Relaxed crystal structures

Ce5Fe2B6 (R-3m), relaxed in PBE:
{"group": "R-3m", "cell": {"a": 5.401, "c": 21.05}, "sites": [["Ce", "6c", 0, 0, 0.2659], ["Ce", "6c", 0, 0, 0.4013], ["Ce", "3a", 0, 0, 0], ["Fe", "6c", 0, 0, 0.1113], ["B", "18g", 0.331, 0, 0.5]]}

Pr5Fe2B6 (R-3m), no spin, relaxed in PBE:
{"group": "R-3m", "cell": {"a": 5.502, "c": 24.846}, "sites": [["Pr", "6c", 0, 0, 0.2508], ["Pr", "6c", 0, 0, 0.4175], ["Pr", "3a", 0, 0, 0], ["Fe", "6c", 0, 0, 0.1236], ["B", "18g", 0.3341, 0, 0.5]]}

CeB3 (P2/m), relaxed in PBE:
{"group": "P2/m", "cell": {"a": 6.677, "b": 4.1, "c": 6.857, "beta": 99.22}, "sites": [["Ce", "2m", 0.3052, 0, 0.8409], ["Ce", "2m", 0.769, 0, 0.6534], ["B", "2i", 0, 0.201, 0], ["B", "2n", 0.0384, 0.5, 0.8238], ["B", "2n", 0.1876, 0.5, 0.0689], ["B", "2n", 0.1063, 0.5, 0.597], ["B", "2n", 0.439, 0.5, 0.1302], ["B", "2n", 0.431, 0.5, 0.6101]]}

PrB3 (P2/m), no spin, relaxed in PBE:
{"group": "P2/m", "cell": {"a": 7.361, "b": 4.046, "c": 7.164, "beta": 99.79}, "sites": [["Pr", "2m", 0.3034, 0, 0.8427], ["Pr", "2m", 0.7815, 0, 0.6505], ["B", "2i", 0, 0.2014, 0], ["B", "2n", 0.0338, 0.5, 0.8312], ["B", "2n", 0.1754, 0.5, 0.0625], ["B", "2n", 0.0552, 0.5, 0.6045], ["B", "2n", 0.3988, 0.5, 0.1641], ["B", "2n", 0.4996, 0.5, 0.6135]]}

Ce2ScB4 (R-3m), relaxed in PBE:
{"group": "R-3m", "cell": {"a": 3.16, "c": 33.877}, "sites": [["Sc", "3a", 0, 0, 0], ["Ce", "6c", 0, 0, 0.1103], ["B", "6c", 0, 0, 0.3849], ["B", "6c", 0, 0, 0.2818]]}

Ce2ScB5 (Pmma), relaxed in PBE:
{"group": "Pmma", "cell": {"a": 3.159, "b": 11.687, "c": 5.535}, "sites": [["Sc", "2e", 0.25, 0, 0.751], ["Ce", "4k", 0.25, 0.3238, 0.7398], ["B", "4k", 0.25, 0.1512, 0.0831], ["B", "4k", 0.25, 0.1471, 0.4169], ["B", "2f", 0.25, 0.5, 0.0501]]}

Ce2TiB5 (Pmma), relaxed in PBE:
{"group": "Pmma", "cell": {"a": 3.114, "b": 11.485, "c": 5.436}, "sites": [["Ti", "2e", 0.25, 0, 0.7508], ["Ce", "4k", 0.25, 0.3172, 0.7443], ["B", "4k", 0.25, 0.1385, 0.0834], ["B", "4k", 0.25, 0.136, 0.4169], ["B", "2f", 0.25, 0.5, 0.0519]]}

CeFeSi2 (Cmcm), relaxed in PBE:
{"group": "Cmcm", "cell": {"a": 4.07, "b": 16.524, "c": 4.021}, "sites": [["Ce", "4c", 0, 0.11, 0.25], ["Fe", "4c", 0, 0.7501, 0.25], ["Si", "4c", 0, 0.4633, 0.25], ["Si", "4c", 0, 0.3145, 0.25]]}

CeB3 (P4/mbm), relaxed in PBE:
{"group": "P4/mbm", "cell": {"a": 7.091, "c": 3.891}, "sites": [["Ce", "4g", 0.3104, 0.8104, 0], ["B", "4h", 0.0906, 0.5906, 0.5], ["B", "8j", 0.1707, 0.037, 0.5]]}

PrScSi (I4/mmm), no spin, relaxed in PBE:
{"group": "I4/mmm", "cell": {"a": 4.327, "c": 15.882}, "sites": [["Pr", "4e", 0, 0, 0.3241], ["Sc", "4c", 0, 0.5, 0], ["Si", "4e", 0, 0, 0.1208]]}
